Relaxed structures from a DFT study of COF2 adsorbed on hydroxylated α-Al2O3(0001), with 15.3 bridging OH per nm²

They can include metastable forms and reference structures, such as a clean host or a free molecule. Learned potentials proposed many of the starting structures, and made any amorphous part.

A slab (Al49CF2H21O85), relaxed in r2SCAN+rVV10 with the first 35 atoms held:
158
Lattice="12.5758 0 0 -6.2879 10.891 0 0 0 24" pbc="T T F"
Al 0.001 0 5
Al 8.085 1.556 5
Al 3.594 3.112 5
Al -0.897 4.668 5
Al 7.187 6.224 5
Al 2.696 7.78 5
Al -1.796 9.335 5
O 11.002 0.59 5.137
O 1.299 1.069 5.137
O 3.871 1.453 5.137
O 6.511 2.146 5.137
O 9.383 2.625 5.137
O -0.621 3.009 5.137
O 2.019 3.702 5.137
O 4.892 4.181 5.137
O 7.464 4.565 5.137
O -2.472 5.258 5.137
O 0.401 5.737 5.137
O 2.972 6.121 5.137
O 5.612 6.814 5.137
O -4.091 7.293 5.137
O -1.519 7.677 5.137
O 1.121 8.369 5.137
O 3.994 8.848 5.137
O 6.565 9.233 5.137
O -3.37 9.925 5.137
O -0.498 10.404 5.137
O 2.074 10.789 5.137
Al 5.391 1.038 6.002
Al 0.899 2.594 6.002
Al 8.984 4.149 6.002
Al 4.492 5.705 6.002
Al 0.001 7.261 6.002
Al -4.49 8.817 6.002
Al 3.594 10.373 6.002
Al 2.696 0.519 6.281
Al 10.78 2.075 6.28
Al 6.289 3.631 6.281
Al 1.798 5.187 6.281
Al -2.694 6.743 6.28
Al 5.39 8.299 6.281
Al 0.899 9.854 6.28
O 4.275 0.065 7.28
O 6.788 0.559 7.278
O 9.597 0.933 7.278
O -0.215 1.622 7.28
O 2.298 2.115 7.278
O 5.106 2.489 7.279
O 7.869 3.177 7.28
O 10.382 3.671 7.278
O 0.616 4.045 7.279
O 3.377 4.733 7.28
O 5.891 5.228 7.279
O 8.7 5.601 7.279
O -1.114 6.289 7.28
O 1.399 6.782 7.278
O 4.209 7.156 7.28
O 6.97 7.845 7.282
O -3.093 8.338 7.278
O -0.284 8.712 7.278
O 2.478 9.401 7.279
O 4.993 9.894 7.278
O -4.776 10.267 7.281
Al 7.188 6.223 8.148
Al 0 0 8.152
Al 8.086 1.554 8.15
Al 3.595 3.111 8.151
Al -0.896 4.666 8.151
Al 2.696 7.778 8.151
Al -1.795 9.333 8.15
Al 5.387 1.038 8.611
Al 0.897 2.593 8.612
Al 8.982 4.149 8.61
Al 4.489 5.708 8.613
Al -0.001 7.261 8.611
Al -4.495 8.819 8.611
Al 3.591 10.374 8.611
O 8.36 0.121 9.462
O 11.187 0.482 9.461
O 1.112 0.962 9.467
O 3.869 1.677 9.464
O 6.694 2.034 9.467
O 9.196 2.521 9.466
O -0.622 3.232 9.463
O 2.203 3.589 9.468
O 4.706 4.077 9.466
O 7.461 4.788 9.46
O -2.286 5.145 9.466
O 0.215 5.631 9.466
O 2.971 6.343 9.464
O 5.798 6.705 9.477
O 8.298 7.188 9.469
O -1.52 7.9 9.462
O 1.304 8.256 9.466
O 3.804 8.741 9.46
O 6.561 9.45 9.471
O -3.186 9.812 9.467
O -0.684 10.299 9.465
Al 2.697 0.517 10.388
Al 10.781 2.072 10.386
Al 6.287 3.628 10.385
Al 1.799 5.185 10.389
Al -2.688 6.74 10.385
Al 5.379 8.3 10.395
Al 0.9 9.851 10.386
Al 12.554 0.019 10.725
Al 8.061 1.576 10.721
Al 3.571 3.132 10.724
Al -0.918 4.687 10.722
Al 7.172 6.233 10.713
Al 2.673 7.798 10.722
Al -1.817 9.356 10.721
O 6.937 0.443 11.609
O 9.602 1.103 11.569
O -0.424 1.54 11.629
O 2.445 1.998 11.608
O 5.113 2.658 11.568
O 7.66 3.099 11.626
O -2.043 3.555 11.611
H 8.416 3.711 11.643
O 0.622 4.21 11.568
O 3.171 4.653 11.629
O 6.043 5.115 11.608
O 8.713 5.761 11.559
O -1.32 6.208 11.628
O 1.549 6.667 11.611
O 4.215 7.333 11.577
O 6.796 7.769 11.639
O -2.945 8.223 11.603
H 7.542 8.396 11.594
O -0.277 8.877 11.566
O 2.271 9.322 11.622
O 5.122 9.787 11.578
H 3.025 9.937 11.634
O -4.767 10.429 11.563
O -2.219 10.875 11.629
H 4.822 0.598 11.652
H 0.331 2.153 11.652
H 3.922 5.27 11.655
H -0.568 6.824 11.652
H 7.332 0.157 12.435
H 2.83 1.713 12.44
H -1.645 3.267 12.435
H 6.432 4.82 12.433
H 1.942 6.388 12.441
H -2.569 7.944 12.44
H 9.764 1.367 12.474
H 5.281 2.909 12.475
H 0.791 4.468 12.474
H 8.903 5.969 12.472
H 4.345 7.598 12.491
H -0.106 9.13 12.473
H 5.326 9.58 12.492
H -4.599 10.657 12.477
C 6.598 7.806 13.998
F 6.915 6.53 14.085
O 5.508 8.249 14.103
F -4.863 8.506 14.052

A slab (Al49CF2H21O85), relaxed in r2SCAN+rVV10 with the first 35 atoms held:
158
Lattice="12.5758 0 0 -6.2879 10.891 0 0 0 24" pbc="T T F"
Al 0.001 0 5
Al 8.085 1.556 5
Al 3.594 3.112 5
Al -0.897 4.668 5
Al 7.187 6.224 5
Al 2.696 7.78 5
Al -1.796 9.335 5
O 11.002 0.59 5.137
O 1.299 1.069 5.137
O 3.871 1.453 5.137
O 6.511 2.146 5.137
O 9.383 2.625 5.137
O -0.621 3.009 5.137
O 2.019 3.702 5.137
O 4.892 4.181 5.137
O 7.464 4.565 5.137
O -2.472 5.258 5.137
O 0.401 5.737 5.137
O 2.972 6.121 5.137
O 5.612 6.814 5.137
O -4.091 7.293 5.137
O -1.519 7.677 5.137
O 1.121 8.369 5.137
O 3.994 8.848 5.137
O 6.565 9.233 5.137
O -3.37 9.925 5.137
O -0.498 10.404 5.137
O 2.074 10.789 5.137
Al 5.391 1.038 6.002
Al 0.899 2.594 6.002
Al 8.984 4.149 6.002
Al 4.492 5.705 6.002
Al 0.001 7.261 6.002
Al -4.49 8.817 6.002
Al 3.594 10.373 6.002
Al 2.695 0.52 6.279
Al 10.779 2.075 6.278
Al 6.289 3.632 6.282
Al 1.799 5.187 6.279
Al -2.695 6.741 6.282
Al 5.391 8.297 6.281
Al 0.902 9.854 6.279
O 4.278 0.062 7.282
O 6.787 0.554 7.281
O 9.596 0.931 7.276
O -0.222 1.623 7.269
O 2.299 2.115 7.275
O 5.104 2.485 7.28
O 7.868 3.177 7.278
O 10.38 3.672 7.275
O 0.613 4.046 7.276
O 3.378 4.732 7.277
O 5.892 5.225 7.278
O 8.7 5.602 7.277
O -1.114 6.291 7.279
O 1.4 6.781 7.276
O 4.21 7.154 7.276
O 6.973 7.845 7.279
O -3.092 8.345 7.285
O -0.28 8.716 7.281
O 2.48 9.398 7.279
O 4.991 9.892 7.273
O -4.769 10.268 7.284
Al 12.566 0 8.144
Al 8.088 1.555 8.149
Al -1.788 9.335 8.14
Al 3.593 3.114 8.154
Al -0.903 4.668 8.151
Al 7.189 6.223 8.153
Al 2.702 7.774 8.15
Al 5.395 1.04 8.609
Al 0.886 2.611 8.596
Al 8.98 4.148 8.611
Al 4.494 5.7 8.614
Al 0.007 7.253 8.609
Al -4.491 8.819 8.617
Al 3.589 10.368 8.612
O 1.081 0.971 9.424
O -1.525 7.892 9.449
O 8.358 0.116 9.461
O 11.181 0.47 9.464
O 3.87 1.648 9.467
O 6.701 2.035 9.458
O 9.2 2.515 9.459
O -0.627 3.232 9.455
O 2.209 3.581 9.457
O 4.706 4.062 9.462
O 7.465 4.79 9.462
O -2.288 5.143 9.463
O 0.218 5.626 9.462
O 2.975 6.338 9.46
O 5.801 6.7 9.463
O 8.306 7.191 9.466
O 1.313 8.252 9.458
O 3.812 8.738 9.463
O 6.564 9.456 9.456
O -3.161 9.839 9.497
O -0.693 10.305 9.5
Al 2.618 0.553 10.304
Al 10.783 2.066 10.386
Al 6.295 3.632 10.395
Al 1.806 5.174 10.387
Al -2.695 6.726 10.396
Al 5.396 8.294 10.39
Al 0.924 9.84 10.392
Al 12.556 0.009 10.728
Al 8.068 1.578 10.716
Al 3.584 3.116 10.74
Al -0.915 4.68 10.721
Al 7.168 6.244 10.728
Al 2.682 7.79 10.723
Al -1.786 9.294 10.699
O 2.464 1.958 11.549
O 5.135 2.655 11.542
O -0.245 8.847 11.534
O -4.729 10.453 11.519
O 6.915 0.448 11.586
O 9.601 1.092 11.562
O -0.42 1.538 11.609
H 0.327 2.16 11.634
O 7.669 3.094 11.622
O -2.047 3.55 11.6
O 0.627 4.198 11.559
O 3.17 4.64 11.623
O 6.035 5.116 11.597
O 8.709 5.771 11.569
O -1.319 6.202 11.617
O 1.552 6.658 11.602
H -0.564 6.813 11.646
O 4.222 7.32 11.565
O 6.77 7.769 11.62
O -2.939 8.236 11.595
H 7.519 8.39 11.644
O 2.281 9.318 11.62
O 5.151 9.774 11.613
H 5.118 0.511 11.68
H 8.424 3.704 11.655
H 3.929 5.247 11.657
H 3.033 9.933 11.654
O -2.003 10.869 11.82
H -1.681 3.277 12.444
H 1.924 6.38 12.443
H -4.504 10.669 12.441
H 7.203 0.216 12.472
H 9.771 1.321 12.475
H 2.591 1.672 12.467
H 5.307 2.727 12.48
H 0.805 4.422 12.472
H 6.366 4.831 12.451
H 8.882 6.002 12.482
H 4.394 7.556 12.476
H -2.624 8.019 12.476
H -0.103 8.991 12.469
H 5.529 9.505 12.454
C 4.035 0.003 13.361
O 2.903 0.326 13.69
F 5.081 0.828 13.78
F -1.809 9.626 13.759

A slab (Al49CF2H21O85), relaxed in r2SCAN+rVV10 with the first 35 atoms held:
158
Lattice="12.5758 0 0 -6.2879 10.891 0 0 0 24" pbc="T T F"
Al 0.001 0 5
Al 8.085 1.556 5
Al 3.594 3.112 5
Al -0.897 4.668 5
Al 7.187 6.224 5
Al 2.696 7.78 5
Al -1.796 9.335 5
O 11.002 0.59 5.137
O 1.299 1.069 5.137
O 3.871 1.453 5.137
O 6.511 2.146 5.137
O 9.383 2.625 5.137
O -0.621 3.009 5.137
O 2.019 3.702 5.137
O 4.892 4.181 5.137
O 7.464 4.565 5.137
O -2.472 5.258 5.137
O 0.401 5.737 5.137
O 2.972 6.121 5.137
O 5.612 6.814 5.137
O -4.091 7.293 5.137
O -1.519 7.677 5.137
O 1.121 8.369 5.137
O 3.994 8.848 5.137
O 6.565 9.233 5.137
O -3.37 9.925 5.137
O -0.498 10.404 5.137
O 2.074 10.789 5.137
Al 5.391 1.038 6.002
Al 0.899 2.594 6.002
Al 8.984 4.149 6.002
Al 4.492 5.705 6.002
Al 0.001 7.261 6.002
Al -4.49 8.817 6.002
Al 3.594 10.373 6.002
Al 2.695 0.519 6.28
Al 10.78 2.075 6.28
Al 6.289 3.631 6.281
Al 1.797 5.187 6.281
Al -2.694 6.742 6.281
Al 5.39 8.298 6.281
Al 0.899 9.854 6.28
O 4.275 0.066 7.281
O 6.788 0.559 7.278
O 9.597 0.933 7.279
O -0.216 1.621 7.28
O 2.298 2.115 7.278
O 5.106 2.488 7.28
O 7.868 3.177 7.281
O 10.382 3.671 7.278
O 0.615 4.045 7.279
O 3.377 4.733 7.28
O 5.891 5.227 7.278
O 8.699 5.601 7.279
O -1.114 6.289 7.279
O 1.399 6.782 7.277
O 4.208 7.156 7.279
O 6.971 7.845 7.281
O -3.093 8.34 7.278
O -0.283 8.713 7.278
O 2.479 9.401 7.28
O 4.992 9.894 7.277
O -4.774 10.268 7.279
Al -1.795 9.334 8.148
Al -6.287 10.89 8.149
Al 8.086 1.554 8.152
Al 3.594 3.111 8.15
Al -0.898 4.667 8.151
Al 7.188 6.222 8.152
Al 2.696 7.778 8.151
Al 5.388 1.038 8.61
Al 0.895 2.595 8.611
Al 8.981 4.15 8.612
Al 4.489 5.706 8.612
Al -0.002 7.261 8.612
Al -4.493 8.818 8.613
Al 3.59 10.373 8.612
O 8.359 0.12 9.464
O 11.185 0.478 9.466
O 1.111 0.965 9.464
O 3.868 1.672 9.469
O 6.694 2.033 9.468
O 9.196 2.52 9.466
O -0.623 3.233 9.463
O 2.203 3.59 9.467
O 4.706 4.074 9.465
O 7.463 4.789 9.464
O -2.289 5.146 9.468
O 0.214 5.632 9.465
O 2.971 6.343 9.463
O 5.797 6.701 9.468
O 8.299 7.189 9.468
O -1.526 7.899 9.457
O 1.307 8.257 9.464
O 3.809 8.743 9.465
O 6.564 9.457 9.463
O -3.186 9.817 9.473
O -0.686 10.3 9.467
Al 2.689 0.518 10.386
Al 10.779 2.074 10.387
Al 6.291 3.629 10.386
Al 1.798 5.185 10.388
Al -2.694 6.741 10.393
Al 5.391 8.296 10.387
Al 0.902 9.85 10.392
Al 12.551 0.02 10.718
Al 8.062 1.574 10.724
Al 3.573 3.134 10.721
Al -0.921 4.689 10.721
Al 7.164 6.244 10.724
Al 2.674 7.799 10.721
Al -1.811 9.345 10.713
O -0.27 8.872 11.549
O 6.933 0.443 11.607
H 4.842 0.612 11.599
O 9.604 1.098 11.567
O -0.423 1.541 11.627
O 2.441 2.002 11.6
H 0.327 2.16 11.644
O 5.113 2.651 11.564
O 7.661 3.096 11.629
O -2.047 3.555 11.608
O 0.619 4.213 11.57
O 3.17 4.651 11.63
O 6.039 5.109 11.609
O 8.705 5.771 11.572
O -1.322 6.209 11.624
O 1.549 6.667 11.608
H -0.572 6.827 11.648
O 4.215 7.322 11.567
O 6.763 7.766 11.628
O -2.94 8.231 11.611
O 2.275 9.32 11.627
O 5.142 9.779 11.61
O -4.769 10.441 11.57
O -2.196 10.88 11.639
H 8.414 3.709 11.653
H 3.923 5.267 11.653
H 7.519 8.378 11.652
H 3.027 9.936 11.65
H 7.302 0.153 12.444
H -1.656 3.274 12.438
H 6.431 4.825 12.438
H 1.94 6.389 12.44
H 5.537 9.493 12.436
H 9.771 1.351 12.475
H 2.78 1.762 12.464
H 5.285 2.894 12.473
H 0.775 4.49 12.473
H 8.875 6.034 12.476
H 4.38 7.582 12.473
H -2.561 7.977 12.457
H -0.125 9.049 12.479
H -4.646 10.721 12.476
F 4.93 0.809 14.109
O -1.57 9.489 14.135
C -2.03 10.569 14.079
F -3.315 10.864 14.197

A slab (Al49CF2H21O85), relaxed in r2SCAN+rVV10 with the first 35 atoms held:
158
Lattice="12.5758 0 0 -6.2879 10.891 0 0 0 24" pbc="T T F"
Al 0.001 0 5
Al 8.085 1.556 5
Al 3.594 3.112 5
Al -0.897 4.668 5
Al 7.187 6.224 5
Al 2.696 7.78 5
Al -1.796 9.335 5
O 11.002 0.59 5.137
O 1.299 1.069 5.137
O 3.871 1.453 5.137
O 6.511 2.146 5.137
O 9.383 2.625 5.137
O -0.621 3.009 5.137
O 2.019 3.702 5.137
O 4.892 4.181 5.137
O 7.464 4.565 5.137
O -2.472 5.258 5.137
O 0.401 5.737 5.137
O 2.972 6.121 5.137
O 5.612 6.814 5.137
O -4.091 7.293 5.137
O -1.519 7.677 5.137
O 1.121 8.369 5.137
O 3.994 8.848 5.137
O 6.565 9.233 5.137
O -3.37 9.925 5.137
O -0.498 10.404 5.137
O 2.074 10.789 5.137
Al 5.391 1.038 6.002
Al 0.899 2.594 6.002
Al 8.984 4.149 6.002
Al 4.492 5.705 6.002
Al 0.001 7.261 6.002
Al -4.49 8.817 6.002
Al 3.594 10.373 6.002
Al 2.696 0.519 6.28
Al 10.779 2.075 6.281
Al 6.289 3.631 6.281
Al 1.797 5.187 6.282
Al -2.694 6.742 6.281
Al 5.39 8.298 6.281
Al 0.899 9.854 6.281
O 4.276 0.065 7.28
O 6.789 0.559 7.278
O 9.599 0.932 7.28
O -0.217 1.621 7.282
O 2.296 2.115 7.278
O 5.106 2.489 7.278
O 7.868 3.177 7.28
O 10.382 3.67 7.278
O 0.613 4.044 7.281
O 3.376 4.733 7.28
O 5.89 5.227 7.278
O 8.699 5.601 7.278
O -1.114 6.289 7.28
O 1.399 6.782 7.279
O 4.208 7.157 7.279
O 6.97 7.845 7.28
O -3.092 8.338 7.278
O -0.283 8.712 7.279
O 2.479 9.401 7.281
O 4.992 9.895 7.28
O -4.774 10.269 7.279
Al 0.002 -0.001 8.148
Al 8.086 1.555 8.151
Al 3.594 3.11 8.151
Al -0.899 4.668 8.153
Al 7.188 6.222 8.151
Al 2.696 7.779 8.152
Al -1.794 9.333 8.151
Al 5.388 1.038 8.611
Al 0.894 2.595 8.611
Al 8.98 4.15 8.611
Al 4.488 5.706 8.612
Al -0.002 7.261 8.613
Al -4.492 8.817 8.61
Al 3.591 10.375 8.614
O 8.36 0.12 9.465
O 11.187 0.481 9.477
O 1.111 0.964 9.469
O 3.869 1.676 9.462
O 6.693 2.033 9.467
O 9.194 2.517 9.461
O -0.625 3.227 9.471
O 2.203 3.589 9.467
O 4.705 4.076 9.466
O 7.462 4.789 9.463
O -2.287 5.149 9.461
O 0.214 5.63 9.467
O 2.971 6.344 9.464
O 5.795 6.701 9.467
O 8.298 7.189 9.466
O -1.52 7.9 9.464
O 1.305 8.257 9.469
O 3.807 8.744 9.466
O 6.563 9.455 9.46
O -3.185 9.813 9.466
O -0.683 10.299 9.467
Al 2.702 0.517 10.385
Al 10.769 2.077 10.395
Al 6.29 3.628 10.386
Al 1.798 5.185 10.389
Al -2.694 6.74 10.386
Al 5.389 8.296 10.385
Al 0.9 9.852 10.389
Al 12.562 0.01 10.714
Al 8.063 1.574 10.723
Al 3.573 3.132 10.721
Al -0.92 4.687 10.725
Al 7.163 6.243 10.722
Al 2.672 7.799 10.724
Al -1.817 9.354 10.722
O 6.938 0.443 11.611
O 9.604 1.11 11.578
O -0.392 1.546 11.64
O 2.444 1.999 11.603
H 0.356 2.173 11.595
O 5.112 2.654 11.567
O 7.661 3.099 11.623
O 10.511 3.564 11.577
H 8.415 3.714 11.635
O 0.622 4.206 11.564
O 3.17 4.652 11.629
O 6.038 5.111 11.609
O 8.703 5.771 11.569
O -1.322 6.207 11.63
O 1.547 6.666 11.609
O 4.215 7.325 11.568
O 6.762 7.766 11.626
O -2.942 8.223 11.611
H 7.518 8.378 11.644
O -0.276 8.878 11.569
O 2.272 9.32 11.629
O 5.145 9.783 11.608
O -4.762 10.429 11.559
O -2.219 10.876 11.628
H 4.821 0.6 11.653
H 3.923 5.266 11.652
H -0.568 6.821 11.653
H 3.023 9.937 11.657
H 7.332 0.165 12.442
H 2.819 1.721 12.441
H 6.435 4.824 12.435
H 1.932 6.381 12.44
H -2.543 7.934 12.435
H 5.535 9.487 12.433
H 9.734 1.38 12.49
H 5.282 2.909 12.473
H -1.858 3.357 12.491
H 0.789 4.435 12.478
H 8.866 6.034 12.474
H 4.381 7.579 12.475
H -0.108 9.136 12.474
H -4.569 10.634 12.473
C -0.587 1.592 14.008
F 12.292 0.313 14.096
O 10.903 2.046 14.111
F 0.534 2.28 14.057
